Relaxed structures from a DFT study of an O vacancy in a stack of monoclinic HfO2(010) between TiN(001) electrodes

They can include metastable forms and reference structures, such as a clean host or a free molecule. Learned potentials proposed many of the starting structures, and made any amorphous part.

A periodic cell (Hf56N60O111Ti60), relaxed in r2SCAN:
287
Lattice="10.59 0 0 3.6134 10.0883 0 0.1023 0.1834 29.9502" pbc="T T T"
Ti 7.384 0.641 0.041
Ti 3.298 1.371 0.019
Ti 5.717 3.156 0.049
Ti 8.025 4.884 0.029
N 5.96 5.284 0.022
N 12.421 6.142 0.026
Ti 6.279 7.388 0.018
Ti 8.652 9.085 0.019
N 6.581 9.463 0.015
N 9.421 0.229 0.065
N 5.318 1.073 0.055
Ti 9.708 2.348 0.065
Ti 1.483 4.101 0.059
N 10.715 8.649 0.067
Ti 4.482 9.824 0.059
Ti 12.699 8.235 0.163
N 7.382 0.664 2.135
Ti 5.322 1.069 2.148
N 3.271 1.492 2.081
Ti 1.215 1.913 2.09
N 9.751 2.355 2.113
Ti 7.701 2.775 2.119
N 5.643 3.182 2.1
Ti 3.586 3.614 2.062
N 1.528 4.018 2.109
Ti 10.071 4.463 2.109
N 8.01 4.871 2.099
Ti 5.955 5.289 2.107
N 3.899 5.702 2.095
Ti 12.424 6.106 2.14
N 10.374 6.55 2.125
Ti 8.318 6.967 2.108
N 6.273 7.375 2.098
Ti 4.228 7.785 2.089
N 12.741 8.227 2.13
N 8.626 9.063 2.13
Ti 6.587 9.471 2.124
N 4.516 9.898 2.111
Ti 9.432 0.265 2.151
Ti 10.661 8.643 2.166
N 9.436 0.243 4.233
N 5.326 1.084 4.237
Ti 3.269 1.506 4.209
N 1.217 1.92 4.197
Ti 9.75 2.349 4.217
N 7.694 2.769 4.23
Ti 5.637 3.195 4.197
N 3.585 3.598 4.209
Ti 1.529 4.027 4.213
N 10.062 4.448 4.243
Ti 8.009 4.87 4.241
N 5.952 5.279 4.227
Ti 3.903 5.693 4.239
N 12.432 6.123 4.245
N 8.32 6.964 4.246
Ti 6.265 7.372 4.239
N 4.21 7.798 4.208
Ti 12.739 8.226 4.246
N 6.574 9.482 4.233
Ti 4.516 9.898 4.213
Ti 7.387 0.668 4.26
Ti 10.369 6.547 4.275
N 10.684 8.652 4.267
Ti 8.634 9.052 4.255
Ti 9.451 0.251 6.326
Ti 5.326 1.106 6.323
N 3.27 1.499 6.32
Ti 1.229 1.935 6.287
N 9.749 2.345 6.325
Ti 7.675 2.778 6.338
Ti 3.583 3.586 6.335
N 1.532 4.022 6.336
Ti 5.944 5.262 6.349
N 3.895 5.694 6.339
N 6.263 7.37 6.333
Ti 4.213 7.791 6.32
N 12.746 8.232 6.337
N 4.521 9.904 6.314
N 7.387 0.672 6.365
N 5.63 3.185 6.378
Ti 10.063 4.443 6.393
N 7.999 4.86 6.355
Ti 12.429 6.12 6.367
N 10.378 6.546 6.358
Ti 8.327 6.955 6.397
Ti 10.674 8.653 6.394
N 8.631 9.077 6.352
Ti 6.579 9.48 6.354
Ti 7.395 0.789 8.42
Ti 3.254 1.516 8.391
N 1.227 1.925 8.363
Ti 9.8 2.281 8.38
Ti 1.555 3.976 8.391
Ti 7.928 4.763 8.411
Ti 3.906 5.686 8.402
Ti 10.422 6.53 8.386
Ti 6.192 7.35 8.381
N 4.211 7.8 8.4
Ti 12.826 8.283 8.376
Ti 8.615 9.172 8.373
Ti 4.513 9.923 8.369
N 9.465 0.248 8.479
N 5.329 1.092 8.455
N 7.674 2.772 8.455
N 3.548 3.58 8.466
N 8.348 6.958 8.546
N 6.573 9.457 8.536
Ti 5.572 3.144 8.613
N 10.053 4.433 8.584
N 5.936 5.262 8.559
N 12.44 6.158 8.556
N 10.671 8.68 8.555
O 3.198 1.331 10.446
O 7.717 0.639 10.547
O 9.933 2.253 10.48
O 3.851 5.631 10.502
O 6.38 7.314 10.503
O 4.511 9.886 10.459
O 5.234 3.342 10.624
O 12.104 4.236 10.603
O 7.979 4.92 10.595
O 12.652 8.346 10.566
O 10.444 6.57 10.685
Hf 8.337 6.9 10.692
Hf 10.65 8.95 10.709
O 8.582 8.984 10.715
Hf 10.008 4.155 10.767
Hf 6.42 9.493 10.758
Hf 12.629 6.301 10.862
Hf 9.704 0.334 11.159
Hf 5.718 5.233 11.265
Hf 3.221 3.055 11.37
O 5.273 6.665 12.614
O 1.683 2.686 12.716
O 9.706 4.205 12.803
O 4.13 4.274 12.832
O 10.988 9.005 12.79
O 6.291 9.342 12.827
O 9.328 1.392 12.923
O 4.192 1.718 12.885
O 6.761 4.281 12.896
O 12.579 6.16 12.858
O 8.524 6.821 12.857
O 3.341 9.11 12.863
Hf 4.813 8.065 13.789
Hf 10.729 2.728 13.857
Hf 5.443 3.027 13.875
Hf 9.9 7.832 13.994
Hf 8.24 5.029 14.125
Hf 3.748 0.285 14.255
Hf 2.893 5.179 14.306
Hf 12.7 9.967 14.292
O 5.567 1.191 14.885
O 9.982 6.122 14.927
O 10.756 1.039 14.989
O 4.485 6.269 15.021
O 1.497 3.813 15.236
O 8.589 8.848 15.157
O 4.207 3.727 15.398
O 9.43 3.718 15.372
O 6.827 3.773 15.357
O 11.248 8.749 15.382
O 5.985 8.876 15.356
O 3.323 8.726 15.474
O 7.295 6.259 15.592
O 8.175 1.147 15.718
O 2.822 1.252 15.687
O 12.569 6.211 15.815
Hf 6.463 0.157 16.395
Hf 10.879 5.119 16.438
Hf 5.587 5.203 16.382
Hf 4.726 10.166 16.479
Hf 8.165 2.886 16.847
Hf 7.317 7.923 16.813
Hf 2.871 2.923 16.881
Hf 12.619 7.907 16.921
O 6.434 1.842 17.521
O 1.147 1.857 17.517
O 5.629 6.905 17.519
O 10.862 6.865 17.546
O 8.75 9.303 17.784
O 4.307 4.306 17.891
O 9.588 4.269 17.893
O 3.465 9.327 17.949
O 1.657 4.288 17.964
O 6.946 4.292 17.98
O 6.124 9.334 17.971
O 11.393 9.329 17.998
O 3.797 1.855 18.326
O 8.227 6.876 18.323
O 9.067 1.831 18.352
O 2.958 6.877 18.389
Hf 5.54 2.924 19.018
Hf 10.805 2.898 19.02
Hf 4.693 7.934 19.041
Hf 9.953 7.939 19.001
Hf 7.395 10.204 19.433
Hf 2.954 5.14 19.469
Hf 8.23 5.132 19.455
Hf 12.671 10.197 19.461
O 5.534 1.165 20.097
O 10.807 1.164 20.092
O 4.699 6.187 20.117
O 9.962 6.208 20.114
O 9.454 3.742 20.547
O 1.526 3.765 20.463
O 6.821 3.754 20.513
O 5.955 8.824 20.471
O 8.599 8.821 20.54
O 11.241 8.802 20.502
O 4.183 3.761 20.582
O 3.314 8.807 20.568
O 2.888 1.16 20.916
O 7.309 6.201 20.925
O 8.171 1.152 20.982
O 12.645 6.211 20.952
Hf 6.42 0.135 21.617
Hf 1.116 0.164 21.593
Hf 5.609 5.157 21.625
Hf 10.892 5.151 21.579
Hf 7.305 7.933 22.011
Hf 12.615 7.952 22.031
Hf 2.904 2.863 22.061
Hf 8.227 2.859 22.123
O 1.16 1.883 22.686
O 10.914 6.846 22.747
O 5.569 6.904 22.716
O 6.454 1.804 22.814
O 9.611 4.334 23.007
O 1.755 4.28 23.098
O 4.326 4.299 23.118
O 11.395 9.317 23.129
O 3.427 9.418 23.05
O 6.114 9.364 23.076
O 8.72 9.355 23.093
O 6.944 4.215 23.214
O 9.277 1.834 23.547
O 8.237 6.877 23.454
O 3.734 1.868 23.633
O 2.935 6.974 23.592
Hf 10.882 3.067 24.204
Hf 9.932 7.919 24.18
Hf 4.686 8.146 24.173
Hf 5.491 2.919 24.295
Hf 3.023 5.237 24.558
Hf 8.153 5.184 24.636
Hf 7.333 10.092 24.643
Hf 12.594 10.137 24.656
O 5.167 1.27 25.549
O 11.871 4.794 25.465
O 4.663 6.611 25.543
O 0.9 1.857 25.634
O 9.325 3.783 25.616
O 9.612 6.368 25.595
O 8.545 8.731 25.606
O 11.135 8.912 25.581
O 5.856 9.08 25.616
O 7.879 1.417 25.712
O 4.274 4.04 25.731
O 3.284 8.917 25.689
Hf 9.98 10.171 26.633
Hf 6.026 5.396 26.845
Hf 10.516 4.854 27.05
Hf 7.911 2.868 27.219
Hf 4.553 8.109 27.233
Hf 8.487 7.283 27.266
Hf 1.174 1.825 27.619
O 8.12 5.071 27.676
O 6.423 7.341 27.731
O 3.196 1.825 27.785
O 5.878 3.495 27.828
Hf 3.735 3.761 27.782
O 9.895 2.811 27.875
O 1.65 4.039 27.88
O 4.096 5.911 27.852
O 10.387 6.643 27.935
O 4.51 9.986 27.934
O 7.381 1.042 28.049
O 8.901 9.161 27.995
N 4.283 7.986 29.748
N 1.295 2.059 29.885
N 7.815 2.969 29.885
N 3.698 3.783 29.886
N 10.168 4.648 29.939
Ti 3.997 5.973 29.942
Ti 10.502 6.745 29.943
N 8.419 7.149 29.859

A periodic cell (Hf56N60O111Ti60), relaxed in HSE06:
287
Lattice="10.59 0 0 3.6134 10.0883 0 0.1023 0.1834 29.9502" pbc="T T T"
N 10.063 4.473 0.012
Ti 3.911 5.818 0.022
Ti 10.393 6.561 0.011
N 6.581 9.472 0.046
N 9.42 0.228 0.097
Ti 7.38 0.644 0.061
N 5.309 1.073 0.086
Ti 3.305 1.351 0.051
Ti 9.686 2.35 0.107
Ti 5.733 3.167 0.094
Ti 12.065 4.124 0.102
Ti 8.034 4.891 0.071
N 5.958 5.289 0.062
N 12.417 6.146 0.054
Ti 6.273 7.387 0.063
N 10.715 8.647 0.101
Ti 8.661 9.079 0.051
Ti 4.477 9.803 0.092
Ti 12.695 8.234 0.208
N 7.382 0.665 2.145
N 3.272 1.492 2.089
Ti 1.222 1.919 2.113
N 9.752 2.357 2.13
Ti 7.699 2.78 2.131
N 5.642 3.185 2.115
Ti 3.581 3.626 2.079
N 1.528 4.016 2.126
Ti 10.078 4.468 2.118
N 8.009 4.873 2.12
Ti 5.955 5.29 2.136
N 3.901 5.702 2.11
N 10.374 6.551 2.139
Ti 8.315 6.972 2.133
N 6.277 7.373 2.124
Ti 4.237 7.784 2.087
N 8.623 9.064 2.145
N 4.514 9.902 2.126
Ti 9.425 0.273 2.175
Ti 5.318 1.065 2.176
Ti 12.42 6.096 2.16
N 12.738 8.23 2.153
Ti 10.646 8.639 2.188
Ti 6.599 9.465 2.152
N 9.437 0.243 4.231
N 5.328 1.083 4.237
Ti 3.261 1.513 4.217
N 1.217 1.919 4.198
Ti 9.751 2.345 4.208
N 7.697 2.766 4.235
Ti 5.647 3.209 4.183
N 3.587 3.596 4.207
Ti 1.522 4.035 4.196
N 10.064 4.446 4.247
N 5.953 5.279 4.227
N 12.434 6.124 4.247
N 4.209 7.798 4.216
N 6.573 9.485 4.233
Ti 4.497 9.888 4.222
Ti 7.408 0.676 4.282
Ti 8.014 4.863 4.255
Ti 3.905 5.697 4.258
Ti 10.371 6.539 4.304
N 8.321 6.963 4.25
Ti 6.255 7.359 4.251
Ti 12.744 8.229 4.253
N 10.684 8.654 4.267
Ti 8.643 9.039 4.254
Ti 9.452 0.25 6.306
Ti 5.323 1.106 6.293
N 3.27 1.497 6.311
Ti 1.242 1.946 6.258
N 9.752 2.342 6.313
Ti 7.671 2.779 6.33
Ti 3.584 3.587 6.314
N 1.536 4.016 6.321
N 8.001 4.858 6.344
Ti 5.948 5.26 6.332
N 3.894 5.693 6.329
N 10.379 6.545 6.342
N 6.264 7.365 6.323
Ti 4.219 7.779 6.316
N 12.747 8.23 6.325
N 8.634 9.076 6.337
Ti 6.599 9.471 6.34
N 4.526 9.902 6.304
N 7.389 0.666 6.355
N 5.63 3.184 6.367
Ti 10.072 4.447 6.397
Ti 12.419 6.11 6.354
Ti 8.332 6.953 6.386
Ti 10.654 8.644 6.386
N 1.232 1.929 8.336
Ti 10.429 6.52 8.347
Ti 6.176 7.35 8.348
Ti 12.854 8.299 8.343
Ti 8.611 9.187 8.344
Ti 4.513 9.927 8.337
Ti 7.402 0.803 8.381
N 5.333 1.081 8.428
Ti 3.258 1.527 8.363
Ti 9.817 2.257 8.353
N 7.677 2.767 8.438
N 3.544 3.578 8.44
Ti 1.562 3.951 8.366
Ti 7.911 4.733 8.378
Ti 3.916 5.664 8.369
N 4.212 7.797 8.387
N 9.466 0.244 8.456
N 5.938 5.26 8.531
N 12.439 6.154 8.531
N 8.357 6.954 8.522
N 10.67 8.672 8.527
N 6.578 9.451 8.514
Ti 5.557 3.145 8.595
N 10.056 4.425 8.565
O 3.198 1.328 10.417
O 9.934 2.244 10.448
O 4.515 9.885 10.427
O 7.729 0.628 10.517
O 3.857 5.642 10.467
O 6.384 7.31 10.476
O 12.651 8.341 10.538
O 5.221 3.349 10.596
O 12.11 4.225 10.575
O 7.983 4.915 10.569
Hf 8.34 6.891 10.648
Hf 10.009 4.145 10.738
O 10.444 6.566 10.653
Hf 10.652 8.944 10.672
O 8.582 8.972 10.677
Hf 6.422 9.486 10.73
Hf 12.631 6.293 10.826
Hf 9.708 0.328 11.136
Hf 5.707 5.234 11.253
Hf 3.222 3.036 11.372
O 5.278 6.67 12.599
O 1.684 2.695 12.714
O 9.7 4.194 12.786
O 4.132 4.272 12.819
O 12.586 6.137 12.825
O 8.537 6.816 12.84
O 10.967 8.99 12.76
O 6.297 9.347 12.812
O 9.349 1.385 12.905
O 4.196 1.721 12.879
O 6.755 4.278 12.888
O 3.341 9.105 12.86
Hf 10.726 2.736 13.849
Hf 4.822 8.066 13.777
Hf 5.439 3.034 13.876
Hf 9.897 7.835 13.982
Hf 8.242 5.037 14.106
Hf 3.741 0.29 14.251
Hf 2.89 5.185 14.292
Hf 12.714 9.979 14.289
O 5.548 1.201 14.892
O 9.97 6.128 14.926
O 10.745 1.052 14.995
O 4.479 6.276 15.009
O 8.588 8.857 15.146
O 1.494 3.824 15.233
O 5.986 8.889 15.349
O 4.199 3.743 15.392
O 9.425 3.728 15.363
O 6.821 3.785 15.354
O 11.25 8.763 15.368
O 3.326 8.742 15.475
O 7.284 6.265 15.584
O 8.16 1.158 15.703
O 2.81 1.259 15.681
O 12.558 6.22 15.798
Hf 6.464 0.163 16.39
Hf 10.878 5.126 16.432
Hf 5.585 5.212 16.378
Hf 4.728 10.174 16.48
Hf 8.161 2.891 16.842
Hf 7.315 7.923 16.81
Hf 2.869 2.924 16.88
Hf 12.618 7.909 16.916
O 6.444 1.842 17.528
O 1.156 1.858 17.527
O 5.633 6.907 17.52
O 10.869 6.867 17.549
O 8.752 9.299 17.781
O 4.307 4.302 17.892
O 9.589 4.266 17.891
O 1.657 4.286 17.965
O 6.946 4.289 17.98
O 3.467 9.325 17.952
O 6.125 9.33 17.971
O 11.395 9.325 17.995
O 9.076 1.833 18.344
O 3.805 1.856 18.323
O 8.234 6.878 18.318
O 2.966 6.877 18.381
Hf 5.538 2.924 19.02
Hf 10.801 2.899 19.024
Hf 4.69 7.934 19.045
Hf 9.951 7.939 19.002
Hf 3.781 0.122 19.436
Hf 2.954 5.146 19.472
Hf 8.229 5.137 19.456
Hf 12.671 10.204 19.462
O 5.523 1.171 20.11
O 10.795 1.171 20.105
O 4.688 6.192 20.128
O 9.952 6.212 20.122
O 1.521 3.775 20.471
O 6.817 3.763 20.518
O 5.952 8.833 20.475
O 8.596 8.829 20.543
O 11.238 8.815 20.505
O 4.179 3.77 20.589
O 9.45 3.752 20.552
O 3.31 8.816 20.57
O 2.876 1.166 20.917
O 7.299 6.205 20.923
O 8.164 1.158 20.985
O 12.633 6.215 20.951
Hf 6.422 0.14 21.625
Hf 1.115 0.167 21.601
Hf 5.609 5.158 21.633
Hf 10.89 5.156 21.588
Hf 7.303 7.929 22.015
Hf 12.613 7.951 22.037
Hf 2.9 2.862 22.07
Hf 8.228 2.858 22.136
O 1.167 1.878 22.706
O 5.578 6.901 22.728
O 6.466 1.804 22.833
O 10.922 6.847 22.759
O 9.616 4.323 23.016
O 1.755 4.274 23.118
O 4.327 4.292 23.132
O 8.72 9.348 23.101
O 11.393 9.312 23.136
O 3.428 9.408 23.055
O 6.114 9.358 23.084
O 6.946 4.213 23.223
O 8.248 6.875 23.458
O 9.281 1.833 23.569
O 3.747 1.863 23.636
O 2.945 6.969 23.594
Hf 10.884 3.064 24.227
Hf 9.93 7.918 24.192
Hf 4.684 8.143 24.182
Hf 5.489 2.921 24.311
Hf 3.025 5.238 24.573
Hf 7.341 10.089 24.644
Hf 8.156 5.188 24.651
Hf 12.587 10.135 24.67
O 11.88 4.814 25.49
O 5.169 1.266 25.559
O 9.333 3.793 25.637
O 9.607 6.373 25.615
O 4.649 6.623 25.57
O 8.553 8.739 25.622
O 11.13 8.918 25.589
O 5.861 9.079 25.623
O 0.927 1.902 25.678
O 3.293 8.932 25.694
O 7.896 1.402 25.757
O 4.274 4.046 25.755
Hf 9.978 10.171 26.656
Hf 6.026 5.398 26.862
Hf 10.521 4.856 27.069
Hf 4.573 8.126 27.242
Hf 7.91 2.875 27.253
Hf 8.482 7.279 27.283
Hf 1.173 1.839 27.672
O 8.117 5.072 27.703
O 3.196 1.837 27.848
Hf 3.735 3.772 27.825
O 6.424 7.344 27.757
O 9.893 2.822 27.908
O 5.874 3.51 27.867
O 1.65 4.045 27.914
O 4.113 5.913 27.889
O 10.377 6.641 27.965
O 8.908 9.152 28.022
O 4.515 9.99 27.965
O 7.358 1.053 28.083
N 4.278 7.992 29.777
N 1.293 2.06 29.922
N 7.814 2.97 29.91
N 3.696 3.79 29.919
N 8.422 7.147 29.898
